Relaxed point defects in AlN (P63mc)

Each is one defect in a periodic cell, named by the atoms that it adds and removes. Nearby atoms may have rearranged, and its site needn't be the most stable one. Unless it was free, the lattice is the bulk crystal's, which may come from another functional.

Al in place of one N atom (Al49N47, charge -3, atomic moments summing to 0.3 μB), loosely relaxed in r2SCAN:
96
Lattice="0 0 10.0343 9.292 5.3647 0 0 10.7294 0" pbc="T T T"
Al 4.675 2.698 0.021
Al 3.135 5.377 0.022
Al 1.549 8.015 0.02
Al 7.752 13.373 0.019
N 1.618 2.713 1.741
N 7.681 8.083 1.699
N 0.009 10.651 1.734
N 0.018 5.333 1.891
N 3.134 5.376 1.906
N 6.23 5.366 1.889
N 1.555 8.014 1.904
N 4.629 8.068 1.876
N 3.066 10.749 1.892
N 6.169 10.735 1.877
N 4.677 13.424 1.905
N 7.753 13.374 1.903
Al 9.286 7.15 2.243
Al 3.085 1.82 2.515
Al 1.578 4.435 2.517
Al 4.688 4.485 2.532
Al 0.009 7.109 2.53
Al 3.118 7.159 2.545
Al 6.217 7.181 2.492
Al 1.516 9.829 2.511
Al 7.73 9.802 2.492
Al 4.613 9.855 2.511
Al 6.201 12.498 2.545
Al 7.788 15.192 2.514
N 6.024 7.167 4.345
N 7.645 9.98 4.344
N 4.727 4.501 4.41
N 1.689 4.564 4.395
N 0.015 7.064 4.409
N 3.122 7.172 4.419
N 1.565 9.68 4.388
N 4.53 9.903 4.377
N 6.193 12.488 4.418
N 3.233 12.585 4.393
N 7.729 15.03 4.392
Al 9.162 7.22 4.519
Al 0.008 5.233 4.983
Al 3.203 5.418 5.009
Al 6.314 5.424 4.982
Al 1.552 7.95 5.012
Al 4.622 8.141 5.044
Al 6.101 10.706 5.043
Al 2.977 10.799 4.985
Al 7.754 13.295 5.01
Al 4.734 13.455 5.01
Al 1.778 2.809 5.153
Al 7.326 8.292 5.244
Al 0.008 10.452 5.156
N 4.687 2.717 6.916
N 0.005 5.348 6.9
N 3.144 5.383 6.916
N 6.21 5.369 6.9
N 1.543 7.993 6.919
N 3.086 10.738 6.9
N 7.751 13.362 6.918
N 4.555 8.049 6.958
N 6.148 10.808 6.956
N 1.679 2.75 7.077
N 0.009 10.588 7.082
N 7.665 8.095 7.168
Al 1.53 0.907 7.459
Al 0.015 3.551 7.473
Al 1.566 6.216 7.525
Al 4.674 6.28 7.536
Al 7.772 6.261 7.468
Al 3.043 8.952 7.537
Al 6.098 8.999 7.495
Al 7.739 11.588 7.537
Al 4.612 11.668 7.538
Al 6.239 14.312 7.525
Al 3.194 3.632 7.582
Al 0.002 8.831 7.576
N 1.55 0.895 9.367
N 0.021 3.586 9.38
N 3.181 3.621 9.438
N 1.572 6.233 9.422
N 7.744 6.238 9.377
N 4.672 6.273 9.429
N 0.003 8.846 9.432
N 3.06 8.953 9.429
N 6.111 8.99 9.388
N 7.746 11.593 9.429
N 4.619 11.651 9.429
N 6.229 14.299 9.422
Al 1.592 2.703 9.913
Al 7.701 8.071 9.859
Al 0.003 10.681 9.907
Al 0.014 5.331 10.03
Al 6.23 5.371 10.028
Al 4.629 8.072 10.026
Al 6.166 10.732 10.026
Al 3.063 10.75 10.03

One interstitial Al atom (Al93N92, charge +3), relaxed in r2SCAN:
185
Lattice="1.5487 8.0471 10.0343 10.8406 8.0471 0 -9.292 10.7294 0" pbc="T T T"
Al -3.109 5.364 0.002
Al -0.025 5.403 0
Al 3.119 5.404 0.002
Al 6.207 5.375 0
Al -1.555 8.049 0.009
Al 1.544 8.046 0.016
Al 4.641 8.053 0.015
Al -3.058 10.725 0.002
Al 0.008 10.719 0.019
Al 3.093 10.718 0.021
Al 6.177 10.729 0.009
Al -1.537 13.407 0.007
Al 1.55 13.392 0.013
Al 4.642 13.393 0.009
Al -7.742 11.626 1.26
N 1.549 2.606 1.863
N -0.007 5.345 1.902
N 3.103 5.345 1.906
N -1.561 8.04 1.909
N 1.545 8.032 1.918
N 4.648 8.038 1.918
N -4.671 8.059 1.898
N 7.764 8.058 1.899
N -3.114 10.739 1.901
N -0.007 10.717 1.918
N 3.088 10.715 1.922
N 6.174 10.724 1.911
N -6.262 10.772 1.863
N 9.242 10.757 1.895
N -4.594 13.439 1.897
N -1.527 13.418 1.905
N 1.551 13.393 1.911
N 4.64 13.394 1.909
N 7.721 13.421 1.902
N 3.097 16.043 1.896
N -3.071 16.109 1.902
N 0.027 16.105 1.897
N 1.619 18.818 1.862
Al -1.585 4.504 2.529
Al 1.547 4.503 2.523
Al -3.11 7.156 2.525
Al -0.007 7.153 2.53
Al 3.097 7.154 2.535
Al 6.201 7.16 2.53
Al -4.621 9.821 2.528
Al -1.551 9.827 2.528
Al 1.543 9.823 2.538
Al 4.63 9.827 2.537
Al 7.701 9.841 2.53
Al -3.049 12.525 2.533
Al 0.008 12.504 2.529
Al 3.095 12.498 2.534
Al 6.183 12.51 2.527
Al -4.608 15.233 2.528
Al -1.532 15.202 2.525
Al 1.539 15.156 2.532
Al 4.655 15.158 2.531
Al -0.022 17.866 2.524
Al 10.669 9.935 2.66
Al -6.021 12.618 2.662
Al 3.099 17.687 2.663
N 1.545 4.442 4.395
N -0.004 7.143 4.421
N 3.097 7.141 4.431
N -4.668 9.847 4.398
N -1.562 9.831 4.412
N 1.545 9.825 4.436
N 4.641 9.827 4.436
N 7.745 9.835 4.414
N -3.094 12.521 4.415
N 0.001 12.516 4.415
N 3.096 12.51 4.428
N 6.19 12.517 4.414
N 9.281 12.513 4.412
N -4.635 15.194 4.412
N -1.534 15.204 4.409
N 1.555 15.201 4.415
N 4.639 15.201 4.414
N 7.728 15.202 4.409
N -3.089 17.884 4.42
N 0.024 17.892 4.394
N -6.182 12.523 4.469
N 3.098 17.87 4.47
N 1.535 20.569 4.467
Al -0.012 5.354 5.014
Al -1.562 8.042 5.013
Al 1.542 8.038 5.025
Al 4.65 8.039 5.026
Al -3.1 10.731 5.025
Al -0.013 10.729 5.009
Al 3.092 10.727 5.028
Al 6.192 10.733 5.014
Al -1.538 13.415 5.024
Al 1.547 13.409 5.021
Al 4.645 13.41 5.021
Al 7.73 13.418 5.024
Al -6.19 16.077 5.009
Al -3.08 16.092 5.018
Al 0.009 16.092 5.025
Al 6.186 16.094 5.025
Al -1.539 18.777 5.018
Al 9.258 10.747 5.068
Al -4.609 13.426 5.069
Al 3.097 16.058 5.075
Al 1.542 18.77 5.073
Al 4.655 18.77 5.075
Al 3.096 21.463 5.069
N -3.107 10.728 6.919
N -0.016 10.734 6.911
N 6.206 10.735 6.915
N -4.64 13.407 6.945
N -1.548 13.414 6.921
N 1.546 13.423 6.919
N 4.648 13.424 6.92
N 7.742 13.415 6.923
N 10.835 13.395 6.91
N -6.196 16.069 6.907
N -3.087 16.084 6.914
N 0.004 16.101 6.92
N 6.187 16.102 6.919
N 9.279 16.09 6.912
N -1.532 18.772 6.913
N 1.552 18.772 6.945
N 4.644 18.773 6.946
N 3.096 21.448 6.943
N -0.004 21.456 6.945
N 1.544 8.039 6.965
N 3.095 10.732 6.97
N 3.096 16.09 6.951
N -4.641 18.769 6.965
Al 3.096 8.938 7.497
Al -0.038 8.955 7.501
Al -1.567 11.63 7.535
Al 1.512 11.646 7.503
Al 4.676 11.647 7.505
Al 7.75 11.636 7.547
Al -3.09 14.3 7.548
Al -0.006 14.314 7.537
Al 3.096 14.303 7.55
Al 6.198 14.318 7.539
Al 9.29 14.305 7.53
Al -7.747 16.944 7.502
Al -4.642 16.944 7.502
Al -1.544 16.985 7.537
Al 7.732 16.99 7.538
Al -3.06 19.683 7.502
Al 1.547 16.982 7.562
Al 4.645 16.984 7.564
Al 0.007 19.668 7.555
Al 3.099 19.661 7.57
Al 6.194 19.664 7.56
Al 1.547 22.343 7.552
Al 4.648 22.333 7.553
N -1.569 11.626 9.427
N 1.501 11.657 9.404
N 4.692 11.657 9.406
N -3.105 14.293 9.433
N -0.018 14.315 9.429
N 3.096 14.296 9.441
N 6.21 14.317 9.432
N 9.308 14.311 9.425
N -4.643 16.934 9.401
N -1.559 16.991 9.431
N 1.543 16.981 9.446
N 4.641 16.98 9.448
N 7.73 16.992 9.431
N 10.792 17.01 9.402
N -3.046 19.693 9.403
N 0.014 19.669 9.44
N 3.098 19.658 9.448
N 6.185 19.661 9.441
N 1.555 22.339 9.435
N 4.644 22.336 9.436
N -1.531 22.363 9.434
N 3.095 24.981 9.401
N 3.098 8.942 9.487
Al 3.096 10.92 9.844
Al 12.227 16 9.845
Al -4.482 18.682 9.846
Al -0.037 10.748 10.023
Al -3.081 16.059 10.032
Al 9.252 16.093 10.03
Al -3.062 21.478 10.027
Al 1.534 24.106 10.032
Al 4.646 24.101 10.029
